Relaxed point defects in InAl2N3 (Cmc21)

Each is one defect in a periodic cell, named by the atoms that it adds and removes. Nearby atoms may have rearranged, and its site needn't be the most stable one. Unless it was free, the lattice is the bulk crystal's, which may come from another functional.

Mo in place of one In atom (Al24In11MoN36, charge +1, atomic moments summing to 1.8 μB), loosely relaxed in HSE06:
72
Lattice="9.7598 0 0 0 0 10.3982 4.8799 -8.4179 5.1991" pbc="T T T"
N 3.086 -0.833 0.673
N 6.68 -0.828 0.675
In 4.883 -3.791 2.581
Al 8.093 -3.724 2.563
Al 11.439 -3.721 2.564
In 9.763 -1.03 2.606
Al 3.213 -0.917 2.572
Al 6.56 -0.915 2.573
N 9.766 -4.484 3.01
N 4.887 -1.675 3.017
N 3.085 -4.769 3.261
N 6.682 -4.766 3.262
N 1.804 -1.97 3.272
N 7.965 -1.973 3.273
Al 11.421 -7.513 5.15
Al 3.214 -4.68 5.144
Al 6.546 -4.679 5.144
Al 8.1 -7.516 5.151
In 9.763 -4.614 5.186
Al 1.678 -1.892 5.176
Al 8.082 -1.894 5.177
In 4.883 -1.809 5.193
Mo 4.884 -7.427 5.349
N 9.759 -6.736 5.624
N 4.879 -3.942 5.615
N 9.76 -1.119 5.628
N 6.601 -6.492 5.827
N 12.925 -6.495 5.825
N 7.956 -3.659 5.868
N 11.567 -3.657 5.869
N 3.083 -0.841 5.868
N 6.682 -0.837 5.871
In 9.763 -6.608 7.807
Al 6.572 -6.526 7.769
Al 12.96 -6.528 7.768
In 4.883 -3.804 7.796
Al 8.094 -3.726 7.766
Al 11.437 -3.725 7.767
In 9.763 -0.98 7.818
Al 3.216 -0.921 7.762
Al 6.555 -0.918 7.764
N 4.886 -7.305 8.116
N 9.766 -4.488 8.211
N 4.887 -1.686 8.215
N 7.956 -7.581 8.471
N 11.571 -7.577 8.47
N 3.082 -4.788 8.469
N 6.686 -4.784 8.467
N 1.803 -1.968 8.462
N 7.964 -1.971 8.464
In 4.883 -7.428 10.348
Al 1.697 -1.876 10.348
Al 8.064 -1.877 10.35
Al 8.077 -7.503 10.377
Al 11.444 -7.5 10.376
Al 3.205 -4.697 10.374
Al 6.555 -4.695 10.374
In 9.762 -4.619 10.383
In 4.884 -1.814 10.391
N 9.759 -6.74 10.804
N 4.879 -3.933 10.808
N 9.76 -1.01 10.775
N 6.653 -6.459 11.096
N 12.872 -6.461 11.096
N 7.971 -3.627 11.062
N 11.551 -3.623 11.062
In 9.763 -6.603 12.977
Al 6.551 -6.531 13.015
Al 12.981 -6.534 13.014
N 4.887 -7.289 13.648
N 7.972 -7.585 13.665
N 11.555 -7.581 13.665

Mo in place of one In atom (Al24In11MoN36, atomic moments summing to 0.9 μB), relaxed in HSE06:
72
Lattice="9.7598 0 0 0 0 10.3982 4.8799 -8.4179 5.1991" pbc="T T T"
N 3.083 -0.839 0.67
N 6.683 -0.837 0.67
In 9.764 -1.024 2.538
In 4.885 -3.81 2.589
Al 8.093 -3.719 2.563
Al 11.434 -3.719 2.563
Al 3.209 -0.92 2.569
Al 6.559 -0.919 2.569
N 9.764 -4.486 3.013
N 4.885 -1.685 3.013
N 3.076 -4.77 3.259
N 6.691 -4.77 3.26
N 1.802 -1.968 3.27
N 7.966 -1.968 3.269
Al 11.424 -7.514 5.15
Al 3.21 -4.696 5.144
Al 6.553 -4.697 5.145
Al 8.1 -7.515 5.15
In 9.761 -4.613 5.19
Al 1.67 -1.89 5.172
Al 8.095 -1.89 5.172
In 4.882 -1.815 5.19
Mo 4.882 -7.324 5.435
N 9.761 -6.739 5.618
N 4.881 -3.948 5.616
N 9.762 -1.126 5.638
N 6.678 -6.464 5.858
N 12.847 -6.464 5.856
N 7.956 -3.651 5.864
N 11.567 -3.651 5.864
N 3.085 -0.842 5.864
N 6.68 -0.84 5.864
In 9.764 -6.613 7.797
Al 6.575 -6.527 7.768
Al 12.953 -6.526 7.767
In 4.884 -3.814 7.794
Al 8.091 -3.721 7.762
Al 11.437 -3.721 7.762
Al 3.213 -0.922 7.759
Al 6.557 -0.921 7.76
In 9.765 -0.95 7.856
N 4.884 -7.302 8.13
N 9.764 -4.49 8.208
N 4.885 -1.689 8.209
N 7.962 -7.585 8.476
N 11.565 -7.583 8.475
N 3.08 -4.784 8.473
N 6.688 -4.783 8.473
N 1.814 -1.974 8.458
N 7.955 -1.975 8.458
Al 1.672 -1.876 10.346
Al 8.093 -1.875 10.347
Al 8.083 -7.503 10.378
Al 11.441 -7.502 10.377
In 4.882 -7.44 10.362
Al 3.208 -4.7 10.376
Al 6.556 -4.7 10.376
In 9.761 -4.607 10.384
In 4.882 -1.813 10.386
N 9.761 -6.733 10.808
N 4.882 -3.933 10.811
N 9.763 -1.058 10.753
N 6.661 -6.462 11.089
N 12.863 -6.461 11.089
N 7.964 -3.632 11.064
N 11.558 -3.632 11.063
In 9.764 -6.606 12.982
Al 6.528 -6.542 13.015
Al 13.001 -6.542 13.015
N 4.885 -7.285 13.603
N 7.972 -7.586 13.66
N 11.557 -7.585 13.66

Mo in place of one In atom (Al24In11MoN36, charge -1, atomic moments summing to 3.3 μB), loosely relaxed in HSE06:
72
Lattice="9.7598 0 0 0 0 10.3982 4.8799 -8.4179 5.1991" pbc="T T T"
N 3.089 -0.855 0.676
N 6.675 -0.851 0.679
In 9.763 -1.016 2.523
In 4.884 -3.806 2.601
Al 8.093 -3.719 2.57
Al 11.439 -3.717 2.571
Al 3.21 -0.921 2.571
Al 6.562 -0.919 2.574
N 9.766 -4.481 3.019
N 4.886 -1.68 3.023
N 3.08 -4.767 3.265
N 6.689 -4.764 3.265
N 1.799 -1.961 3.277
N 7.97 -1.965 3.277
Al 8.076 -7.517 5.159
Al 11.446 -7.515 5.158
Al 3.213 -4.712 5.166
Al 6.548 -4.709 5.166
In 9.763 -4.635 5.202
Al 1.664 -1.879 5.176
Al 8.097 -1.879 5.176
In 4.884 -1.804 5.198
Mo 4.884 -7.32 5.302
N 9.76 -6.768 5.596
N 4.879 -3.911 5.622
N 9.76 -1.105 5.645
N 6.8 -6.404 5.887
N 12.724 -6.406 5.887
N 7.966 -3.629 5.862
N 11.558 -3.627 5.864
N 3.083 -0.834 5.871
N 6.682 -0.83 5.873
Al 6.597 -6.517 7.741
Al 12.934 -6.519 7.74
In 9.763 -6.622 7.767
In 4.883 -3.809 7.79
Al 8.092 -3.723 7.756
Al 11.44 -3.721 7.757
Al 3.211 -0.921 7.766
Al 6.561 -0.918 7.769
In 9.763 -0.951 7.876
N 4.886 -7.284 8.095
N 9.766 -4.495 8.206
N 4.887 -1.684 8.216
N 7.967 -7.588 8.484
N 11.56 -7.585 8.484
N 3.082 -4.779 8.479
N 6.686 -4.775 8.477
N 1.812 -1.976 8.465
N 7.955 -1.98 8.466
In 4.882 -7.431 10.341
Al 8.085 -7.498 10.378
Al 11.437 -7.496 10.377
Al 3.213 -4.706 10.375
Al 6.549 -4.704 10.373
In 9.763 -4.605 10.389
Al 1.674 -1.896 10.366
Al 8.084 -1.898 10.367
In 4.883 -1.815 10.396
N 9.76 -6.734 10.819
N 4.88 -3.939 10.819
N 9.759 -1.237 10.795
N 6.66 -6.46 11.074
N 12.864 -6.463 11.075
N 7.949 -3.664 11.071
N 11.575 -3.661 11.073
In 9.763 -6.604 12.998
Al 6.545 -6.532 13
Al 12.988 -6.535 13.001
N 4.887 -7.264 13.508
N 7.969 -7.588 13.655
N 11.558 -7.583 13.655

Ti in place of one In atom (Al24In11N36Ti, charge +1), loosely relaxed in r2SCAN:
72
Lattice="9.7598 0 0 0 0 10.3982 4.8799 -8.4179 5.1991" pbc="T T T"
N 3.082 -0.835 0.679
N 6.684 -0.835 0.679
In 4.884 -3.789 2.584
Al 8.094 -3.717 2.566
Al 11.432 -3.718 2.565
In 9.765 -0.994 2.604
Al 3.209 -0.915 2.572
Al 6.559 -0.915 2.572
N 9.763 -4.485 3.004
N 4.885 -1.668 3.015
N 3.077 -4.764 3.269
N 6.69 -4.764 3.271
N 1.8 -1.969 3.27
N 7.969 -1.969 3.271
Al 8.09 -7.523 5.158
Al 11.434 -7.523 5.158
Ti 4.882 -7.424 5.208
Al 3.232 -4.692 5.152
Al 6.533 -4.692 5.153
In 9.762 -4.614 5.188
Al 1.681 -1.9 5.174
Al 8.086 -1.899 5.175
In 4.882 -1.802 5.2
N 9.762 -6.742 5.621
N 4.882 -3.932 5.617
N 9.764 -1.133 5.639
N 6.556 -6.525 5.811
N 12.969 -6.525 5.81
N 7.945 -3.664 5.871
N 11.58 -3.665 5.87
N 3.072 -0.836 5.868
N 6.693 -0.836 5.869
In 9.765 -6.609 7.813
Al 6.542 -6.54 7.765
Al 12.986 -6.539 7.764
In 4.884 -3.803 7.803
Al 8.089 -3.73 7.768
Al 11.438 -3.73 7.767
In 9.763 -1.003 7.818
Al 3.211 -0.918 7.76
Al 6.555 -0.918 7.76
N 4.883 -7.295 8.207
N 9.763 -4.479 8.207
N 4.884 -1.675 8.207
N 7.944 -7.58 8.464
N 11.584 -7.579 8.464
N 3.076 -4.796 8.464
N 6.691 -4.795 8.464
N 1.81 -1.973 8.469
N 7.956 -1.973 8.471
Al 8.077 -7.503 10.37
Al 11.448 -7.502 10.371
In 4.883 -7.424 10.381
Al 3.206 -4.696 10.371
Al 6.559 -4.696 10.371
In 9.762 -4.613 10.388
Al 1.692 -1.869 10.354
Al 8.073 -1.87 10.356
In 4.883 -1.808 10.391
N 9.762 -6.746 10.796
N 4.882 -3.936 10.799
N 9.764 -0.963 10.756
N 6.67 -6.452 11.108
N 12.856 -6.452 11.108
N 7.966 -3.619 11.067
N 11.557 -3.619 11.065
In 9.764 -6.612 12.981
Al 6.57 -6.517 13.01
Al 12.956 -6.517 13.01
N 4.883 -7.271 13.644
N 7.963 -7.589 13.672
N 11.563 -7.589 13.672

Ti in place of one In atom (Al24In11N36Ti, charge -1, atomic moments summing to 1.5 μB), loosely relaxed in r2SCAN:
72
Lattice="9.7598 0 0 0 0 10.3982 4.8799 -8.4179 5.1991" pbc="T T T"
N 3.076 -0.837 0.678
N 6.687 -0.835 0.677
In 4.886 -3.802 2.591
Al 8.089 -3.715 2.564
Al 11.437 -3.716 2.563
In 9.764 -1.009 2.566
Al 3.207 -0.918 2.568
Al 6.562 -0.919 2.568
N 9.764 -4.471 3
N 4.885 -1.665 3.007
N 3.064 -4.769 3.269
N 6.706 -4.77 3.272
N 1.815 -1.975 3.278
N 7.955 -1.974 3.278
Al 8.094 -7.521 5.155
Al 11.431 -7.519 5.154
Al 3.211 -4.706 5.154
Al 6.553 -4.704 5.155
In 9.762 -4.613 5.192
Al 1.673 -1.896 5.174
Al 8.09 -1.896 5.174
In 4.882 -1.815 5.196
Ti 4.886 -7.35 5.326
N 9.761 -6.749 5.612
N 4.88 -3.958 5.604
N 9.762 -1.145 5.631
N 6.658 -6.483 5.838
N 12.867 -6.485 5.837
N 7.941 -3.649 5.876
N 11.582 -3.649 5.874
N 3.069 -0.836 5.871
N 6.694 -0.835 5.871
Al 12.965 -6.531 7.75
In 9.764 -6.613 7.804
Al 6.564 -6.533 7.752
In 4.885 -3.814 7.797
Al 8.09 -3.72 7.768
Al 11.437 -3.721 7.766
Al 3.208 -0.921 7.761
Al 6.559 -0.921 7.762
In 9.765 -0.943 7.855
N 4.885 -7.282 8.151
N 9.764 -4.476 8.202
N 4.884 -1.678 8.199
N 7.945 -7.588 8.472
N 11.585 -7.587 8.472
N 3.066 -4.795 8.472
N 6.704 -4.795 8.473
N 1.821 -1.979 8.469
N 7.949 -1.977 8.47
Al 8.077 -7.506 10.372
Al 11.446 -7.506 10.371
In 4.882 -7.434 10.359
Al 3.206 -4.703 10.371
Al 6.559 -4.703 10.371
In 9.759 -4.612 10.39
Al 1.672 -1.871 10.354
Al 8.092 -1.87 10.356
In 4.882 -1.814 10.391
N 9.761 -6.754 10.791
N 4.882 -3.948 10.796
N 9.762 -1.041 10.761
N 6.676 -6.453 11.101
N 12.846 -6.453 11.101
N 7.952 -3.624 11.071
N 11.569 -3.626 11.068
In 9.764 -6.606 12.981
Al 6.547 -6.529 13.012
Al 12.981 -6.529 13.013
N 4.885 -7.241 13.608
N 7.965 -7.593 13.666
N 11.564 -7.593 13.666

Ti in place of one In atom (Al24In11N36Ti, atomic moments summing to 0.9 μB), loosely relaxed in r2SCAN:
72
Lattice="9.7598 0 0 0 0 10.3982 4.8799 -8.4179 5.1991" pbc="T T T"
N 3.083 -0.838 0.673
N 6.687 -0.835 0.673
In 4.884 -3.811 2.59
Al 8.092 -3.719 2.568
Al 11.436 -3.717 2.568
In 9.764 -1.005 2.556
Al 3.208 -0.921 2.569
Al 6.561 -0.92 2.569
N 9.765 -4.482 3.01
N 4.886 -1.678 3.012
N 3.07 -4.773 3.269
N 6.696 -4.773 3.271
N 1.804 -1.969 3.276
N 7.964 -1.971 3.275
Al 8.086 -7.512 5.16
Al 11.437 -7.51 5.158
Al 3.203 -4.702 5.158
Al 6.559 -4.709 5.16
In 9.762 -4.619 5.199
Al 1.669 -1.886 5.175
Al 8.094 -1.888 5.174
In 4.884 -1.818 5.198
Ti 4.877 -7.357 5.3
N 9.762 -6.751 5.609
N 4.881 -3.959 5.605
N 9.761 -1.126 5.641
N 6.651 -6.487 5.843
N 12.876 -6.482 5.835
N 7.952 -3.646 5.871
N 11.57 -3.643 5.871
N 3.078 -0.837 5.868
N 6.688 -0.834 5.869
In 9.762 -6.609 7.795
Al 6.566 -6.528 7.752
Al 12.965 -6.528 7.75
In 4.884 -3.811 7.795
Al 8.091 -3.718 7.766
Al 11.438 -3.717 7.766
Al 3.21 -0.92 7.761
Al 6.559 -0.919 7.761
In 9.763 -0.953 7.858
N 4.885 -7.284 8.171
N 9.765 -4.477 8.208
N 4.885 -1.681 8.204
N 7.952 -7.587 8.47
N 11.575 -7.583 8.467
N 3.075 -4.787 8.469
N 6.693 -4.785 8.471
N 1.815 -1.971 8.471
N 7.953 -1.973 8.473
Al 8.08 -7.504 10.371
Al 11.443 -7.502 10.368
In 4.883 -7.429 10.375
Al 3.205 -4.701 10.37
Al 6.56 -4.701 10.372
In 9.763 -4.61 10.393
Al 1.672 -1.876 10.36
Al 8.097 -1.875 10.362
In 4.884 -1.816 10.391
N 9.761 -6.746 10.8
N 4.882 -3.946 10.803
N 9.766 -1.054 10.768
N 6.673 -6.456 11.093
N 12.852 -6.456 11.089
N 7.96 -3.632 11.071
N 11.565 -3.632 11.07
In 9.761 -6.61 12.985
Al 6.538 -6.532 13.005
Al 12.986 -6.532 13
N 4.88 -7.271 13.576
N 7.958 -7.59 13.667
N 11.566 -7.588 13.666

Ti in place of one In atom (Al24In11N36Ti, charge +1), relaxed in HSE06:
72
Lattice="9.7598 0 0 0 0 10.3982 4.8799 -8.4179 5.1991" pbc="T T T"
N 3.086 -0.838 0.676
N 6.679 -0.836 0.676
In 4.884 -3.79 2.583
Al 8.096 -3.718 2.565
Al 11.432 -3.718 2.565
In 9.765 -0.991 2.6
Al 3.211 -0.915 2.573
Al 6.558 -0.914 2.573
N 9.764 -4.491 3.01
N 4.885 -1.675 3.02
N 3.083 -4.763 3.268
N 6.684 -4.763 3.269
N 1.794 -1.965 3.268
N 7.975 -1.965 3.267
Al 8.09 -7.521 5.16
Al 11.435 -7.52 5.16
Ti 4.882 -7.429 5.206
Al 3.233 -4.696 5.154
Al 6.531 -4.696 5.155
In 9.761 -4.615 5.185
Al 1.678 -1.9 5.175
Al 8.086 -1.899 5.175
In 4.882 -1.803 5.195
N 9.761 -6.737 5.624
N 4.882 -3.928 5.621
N 9.762 -1.126 5.645
N 6.539 -6.536 5.805
N 12.987 -6.536 5.803
N 7.949 -3.669 5.867
N 11.575 -3.67 5.867
N 3.078 -0.839 5.866
N 6.687 -0.837 5.867
In 9.764 -6.608 7.807
Al 6.541 -6.54 7.763
Al 12.988 -6.54 7.763
In 4.884 -3.804 7.799
Al 8.09 -3.729 7.767
Al 11.438 -3.73 7.767
In 9.764 -1.002 7.817
Al 3.214 -0.919 7.761
Al 6.554 -0.918 7.761
N 4.884 -7.301 8.213
N 9.764 -4.485 8.212
N 4.885 -1.683 8.213
N 7.95 -7.575 8.461
N 11.578 -7.573 8.461
N 3.083 -4.793 8.461
N 6.685 -4.792 8.461
N 1.805 -1.969 8.469
N 7.963 -1.969 8.47
Al 8.078 -7.501 10.371
Al 11.446 -7.5 10.37
In 4.883 -7.425 10.384
Al 3.207 -4.695 10.371
Al 6.558 -4.695 10.371
In 9.761 -4.615 10.385
Al 1.687 -1.867 10.357
Al 8.077 -1.866 10.358
In 4.882 -1.81 10.389
N 9.762 -6.739 10.803
N 4.881 -3.931 10.807
N 9.762 -0.945 10.761
N 6.664 -6.454 11.106
N 12.861 -6.454 11.106
N 7.971 -3.62 11.063
N 11.551 -3.62 11.062
In 9.764 -6.61 12.979
Al 6.567 -6.519 13.011
Al 12.961 -6.519 13.011
N 7.968 -7.585 13.671
N 11.559 -7.584 13.671
N 4.884 -7.28 13.661

Ti in place of one In atom (Al24In11N36Ti, atomic moments summing to 0.9 μB), loosely relaxed in HSE06:
72
Lattice="9.7598 0 0 0 0 10.3982 4.8799 -8.4179 5.1991" pbc="T T T"
N 3.086 -0.839 0.672
N 6.68 -0.836 0.675
In 4.884 -3.796 2.591
Al 8.094 -3.72 2.567
Al 11.438 -3.72 2.566
In 9.764 -1.001 2.573
Al 3.212 -0.916 2.569
Al 6.562 -0.914 2.572
N 9.766 -4.487 3.011
N 4.888 -1.674 3.017
N 3.083 -4.766 3.264
N 6.686 -4.763 3.266
N 1.798 -1.964 3.267
N 7.972 -1.967 3.271
Al 8.079 -7.503 5.164
Al 11.443 -7.503 5.164
Al 3.219 -4.704 5.159
Al 6.545 -4.704 5.16
In 9.763 -4.618 5.19
Al 1.674 -1.891 5.172
Al 8.089 -1.892 5.176
In 4.883 -1.808 5.194
Ti 4.881 -7.439 5.27
N 9.761 -6.74 5.621
N 4.881 -3.926 5.616
N 9.762 -1.127 5.637
N 6.635 -6.473 5.843
N 12.892 -6.474 5.841
N 7.959 -3.654 5.867
N 11.567 -3.651 5.866
N 3.081 -0.839 5.867
N 6.683 -0.835 5.87
Al 6.559 -6.531 7.747
Al 12.972 -6.532 7.747
In 9.764 -6.612 7.799
In 4.885 -3.808 7.792
Al 8.092 -3.726 7.765
Al 11.439 -3.724 7.765
In 9.762 -0.97 7.828
Al 3.214 -0.92 7.764
Al 6.559 -0.918 7.767
N 4.886 -7.299 8.181
N 9.766 -4.489 8.212
N 4.887 -1.685 8.213
N 7.957 -7.58 8.469
N 11.571 -7.576 8.471
N 3.082 -4.786 8.468
N 6.687 -4.784 8.468
N 1.808 -1.972 8.464
N 7.962 -1.975 8.467
Al 8.078 -7.5 10.373
Al 11.443 -7.497 10.374
In 4.884 -7.429 10.368
Al 3.206 -4.7 10.371
Al 6.556 -4.697 10.371
In 9.763 -4.617 10.387
Al 1.68 -1.878 10.356
Al 8.082 -1.88 10.359
In 4.885 -1.808 10.391
N 9.759 -6.739 10.808
N 4.879 -3.933 10.81
N 9.761 -1.054 10.769
N 6.666 -6.453 11.091
N 12.86 -6.456 11.091
N 7.968 -3.636 11.066
N 11.557 -3.632 11.064
In 9.764 -6.61 12.987
Al 6.548 -6.533 13.009
Al 12.984 -6.536 13.008
N 4.887 -7.283 13.558
N 7.972 -7.587 13.667
N 11.555 -7.583 13.668

Ti in place of one In atom (Al24In11N36Ti, charge -1), relaxed in HSE06:
72
Lattice="9.7598 0 0 0 0 10.3982 4.8799 -8.4179 5.1991" pbc="T T T"
N 3.091 -0.822 0.651
N 6.668 -0.821 0.651
Al 8.087 -3.715 2.529
Al 11.434 -3.715 2.528
Al 3.222 -0.909 2.542
Al 6.539 -0.908 2.542
In 4.881 -3.797 2.599
In 9.76 -1.006 2.684
N 9.762 -4.473 2.997
N 4.882 -1.669 3.011
N 1.857 -1.984 3.203
N 7.903 -1.984 3.202
N 3.056 -4.747 3.256
N 6.706 -4.746 3.258
Al 3.229 -4.723 5.144
Al 6.527 -4.724 5.145
Al 1.701 -1.943 5.099
Al 8.055 -1.943 5.099
Al 8.08 -7.495 5.165
Al 11.436 -7.494 5.165
In 9.758 -4.573 5.18
In 4.879 -1.795 5.192
N 9.758 -1.303 5.307
Ti 4.878 -7.33 5.371
N 9.758 -6.716 5.61
N 4.876 -3.932 5.607
N 6.618 -6.491 5.893
N 12.9 -6.492 5.891
N 7.922 -3.678 5.863
N 11.594 -3.677 5.863
N 3.061 -0.844 5.85
N 6.695 -0.841 5.85
In 9.759 -0.85 7.683
In 9.759 -6.602 7.79
Al 6.545 -6.529 7.812
Al 12.974 -6.529 7.812
In 4.879 -3.792 7.787
Al 8.085 -3.711 7.762
Al 11.435 -3.71 7.763
Al 3.171 -0.913 7.753
Al 6.591 -0.913 7.754
N 4.88 -7.284 8.241
N 9.76 -4.49 8.197
N 4.882 -1.659 8.18
N 7.962 -7.579 8.476
N 11.556 -7.576 8.475
N 3.081 -4.774 8.475
N 6.677 -4.772 8.473
N 1.791 -1.974 8.461
N 7.969 -1.978 8.463
Al 1.644 -1.835 10.34
Al 8.114 -1.836 10.341
Al 8.067 -7.494 10.383
Al 11.448 -7.493 10.382
Al 3.205 -4.681 10.375
Al 6.553 -4.679 10.374
In 9.759 -4.612 10.372
In 4.879 -1.797 10.357
In 4.881 -7.532 10.523
N 9.757 -6.742 10.813
N 4.878 -3.91 10.815
N 9.759 -0.951 10.8
N 7.978 -3.608 11.04
N 11.54 -3.608 11.037
N 6.679 -6.419 11.111
N 12.841 -6.423 11.112
In 9.761 -6.602 12.988
Al 6.519 -6.528 13.038
Al 13.004 -6.529 13.04
N 7.961 -7.574 13.673
N 11.561 -7.572 13.674
N 4.882 -6.917 13.989

Ru in place of one In atom (Al24In11N36Ru, charge -1, atomic moments summing to 1.7 μB), loosely relaxed in r2SCAN:
72
Lattice="9.7598 0 0 0 0 10.3982 4.8799 -8.4179 5.1991" pbc="T T T"
N 3.079 -0.849 0.676
N 6.686 -0.847 0.675
In 9.765 -1.003 2.472
In 4.885 -3.806 2.593
Al 8.093 -3.715 2.57
Al 11.435 -3.715 2.57
Al 3.203 -0.917 2.569
Al 6.565 -0.917 2.569
N 9.764 -4.48 3.012
N 4.885 -1.672 3.01
N 3.073 -4.761 3.266
N 6.695 -4.761 3.267
N 1.795 -1.96 3.272
N 7.974 -1.961 3.272
Al 8.079 -7.516 5.157
Al 11.445 -7.516 5.156
Al 3.211 -4.701 5.157
Al 6.553 -4.701 5.158
In 9.762 -4.626 5.205
Al 1.659 -1.876 5.174
Al 8.106 -1.876 5.174
In 4.883 -1.808 5.195
Ru 4.885 -7.324 5.392
N 9.762 -6.763 5.602
N 4.882 -3.926 5.611
N 9.762 -1.111 5.667
N 6.791 -6.399 5.869
N 12.734 -6.399 5.867
N 7.958 -3.625 5.864
N 11.565 -3.625 5.864
N 3.079 -0.834 5.866
N 6.686 -0.833 5.866
Al 6.586 -6.522 7.724
Al 12.942 -6.521 7.722
In 9.764 -6.622 7.784
In 4.883 -3.818 7.793
Al 8.087 -3.721 7.755
Al 11.441 -3.722 7.755
Al 3.21 -0.921 7.757
Al 6.557 -0.921 7.757
In 9.763 -0.939 7.919
N 4.883 -7.277 8.1
N 9.764 -4.485 8.2
N 4.884 -1.682 8.201
N 7.953 -7.587 8.482
N 11.575 -7.587 8.481
N 3.074 -4.789 8.479
N 6.694 -4.788 8.479
N 1.832 -1.985 8.461
N 7.934 -1.986 8.462
In 4.882 -7.442 10.333
Al 8.08 -7.501 10.378
Al 11.444 -7.5 10.377
Al 3.217 -4.714 10.375
Al 6.549 -4.714 10.376
In 9.762 -4.601 10.389
Al 1.687 -1.905 10.351
Al 8.078 -1.904 10.352
In 4.883 -1.807 10.389
N 9.763 -1.222 10.731
N 9.762 -6.739 10.809
N 4.883 -3.939 10.805
N 6.656 -6.468 11.098
N 12.868 -6.468 11.097
N 7.943 -3.661 11.075
N 11.581 -3.661 11.074
In 9.764 -6.608 12.997
Al 6.538 -6.536 13.032
Al 12.99 -6.535 13.032
N 4.884 -7.253 13.602
N 7.968 -7.595 13.66
N 11.559 -7.595 13.66

Ru in place of one In atom (Al24In11N36Ru, charge +1), loosely relaxed in r2SCAN:
72
Lattice="9.7598 0 0 0 0 10.3982 4.8799 -8.4179 5.1991" pbc="T T T"
N 3.075 -0.819 0.677
N 6.683 -0.817 0.677
In 4.88 -3.78 2.577
Al 8.088 -3.707 2.564
Al 11.432 -3.707 2.563
In 9.761 -1.016 2.593
Al 3.205 -0.904 2.573
Al 6.556 -0.904 2.572
N 9.76 -4.469 3.002
N 4.881 -1.658 3.006
N 3.074 -4.755 3.259
N 6.686 -4.755 3.261
N 1.805 -1.962 3.275
N 7.957 -1.962 3.275
Al 8.097 -7.515 5.143
Al 11.421 -7.514 5.143
Al 3.226 -4.666 5.134
Al 6.531 -4.668 5.134
In 9.759 -4.597 5.186
Al 1.676 -1.887 5.177
Al 8.083 -1.886 5.176
In 4.879 -1.788 5.191
Ru 4.879 -7.401 5.341
N 9.758 -6.726 5.624
N 4.879 -3.922 5.609
N 9.759 -1.124 5.638
N 6.596 -6.48 5.834
N 12.923 -6.479 5.832
N 7.941 -3.654 5.868
N 11.576 -3.655 5.868
N 3.072 -0.826 5.866
N 6.687 -0.825 5.866
In 9.76 -6.601 7.817
Al 6.553 -6.524 7.774
Al 12.967 -6.524 7.773
In 4.88 -3.795 7.799
Al 8.084 -3.718 7.764
Al 11.436 -3.72 7.764
In 9.76 -0.97 7.837
Al 3.211 -0.909 7.754
Al 6.55 -0.908 7.754
N 4.88 -7.296 8.14
N 9.76 -4.47 8.203
N 4.881 -1.668 8.205
N 7.943 -7.571 8.472
N 11.577 -7.571 8.471
N 3.073 -4.783 8.471
N 6.687 -4.782 8.471
N 1.815 -1.967 8.458
N 7.945 -1.967 8.459
Al 1.705 -1.861 10.335
Al 8.053 -1.861 10.336
Al 8.073 -7.492 10.376
Al 11.444 -7.492 10.375
In 4.879 -7.425 10.358
Al 3.206 -4.685 10.374
Al 6.552 -4.686 10.374
In 9.758 -4.601 10.382
In 4.878 -1.795 10.389
N 9.758 -6.731 10.796
N 4.878 -3.919 10.798
N 9.759 -0.98 10.758
N 6.655 -6.447 11.106
N 12.862 -6.446 11.105
N 7.964 -3.605 11.064
N 11.55 -3.604 11.063
In 9.76 -6.595 12.976
Al 6.551 -6.52 13.024
Al 12.969 -6.519 13.023
N 4.88 -7.272 13.648
N 7.967 -7.579 13.666
N 11.553 -7.578 13.666

Ru in place of one In atom (Al24In11N36Ru, charge +3, atomic moments summing to 1.7 μB), loosely relaxed in r2SCAN:
72
Lattice="9.7598 0 0 0 0 10.3982 4.8799 -8.4179 5.1991" pbc="T T T"
N 3.085 -0.831 0.681
N 6.683 -0.829 0.681
In 4.884 -3.777 2.568
Al 8.098 -3.719 2.56
Al 11.428 -3.718 2.559
Al 3.215 -0.915 2.575
Al 6.554 -0.915 2.575
In 9.766 -1.018 2.698
N 9.763 -4.484 3.001
N 4.885 -1.667 3.01
N 3.082 -4.761 3.266
N 6.685 -4.762 3.268
N 1.811 -1.977 3.27
N 7.959 -1.976 3.268
Al 8.134 -7.554 5.134
Al 11.389 -7.554 5.133
Al 3.244 -4.634 5.127
Al 6.521 -4.635 5.128
In 9.763 -4.607 5.178
Al 1.696 -1.907 5.174
Al 8.072 -1.906 5.173
In 4.884 -1.785 5.192
Ru 4.882 -7.423 5.259
N 9.761 -6.733 5.63
N 4.882 -3.921 5.622
N 9.764 -1.14 5.616
N 6.512 -6.545 5.798
N 13.014 -6.543 5.795
N 7.944 -3.675 5.871
N 11.582 -3.677 5.872
N 3.073 -0.837 5.866
N 6.696 -0.835 5.867
Al 3.219 -0.918 7.749
Al 6.548 -0.918 7.749
In 9.763 -6.605 7.828
Al 6.54 -6.542 7.823
Al 12.986 -6.54 7.823
In 4.884 -3.792 7.807
Al 8.089 -3.741 7.766
Al 11.438 -3.742 7.766
In 9.763 -1.063 7.778
N 4.882 -7.311 8.186
N 9.763 -4.477 8.203
N 4.884 -1.671 8.212
N 7.942 -7.581 8.462
N 11.584 -7.58 8.462
N 3.081 -4.795 8.464
N 6.686 -4.795 8.463
N 1.809 -1.971 8.463
N 7.957 -1.97 8.465
Al 1.752 -1.886 10.334
Al 8.014 -1.887 10.335
Al 8.08 -7.507 10.372
Al 11.445 -7.506 10.372
In 4.883 -7.424 10.389
Al 3.21 -4.693 10.372
Al 6.556 -4.694 10.372
In 9.762 -4.618 10.377
In 4.884 -1.82 10.389
N 9.762 -6.744 10.79
N 4.882 -3.935 10.796
N 9.766 -0.883 10.754
N 6.661 -6.456 11.114
N 12.863 -6.455 11.114
N 7.972 -3.613 11.062
N 11.55 -3.611 11.061
In 9.763 -6.6 12.963
Al 6.613 -6.499 13.007
Al 12.911 -6.498 13.007
N 7.968 -7.59 13.67
N 11.556 -7.589 13.67
N 4.882 -7.284 13.733
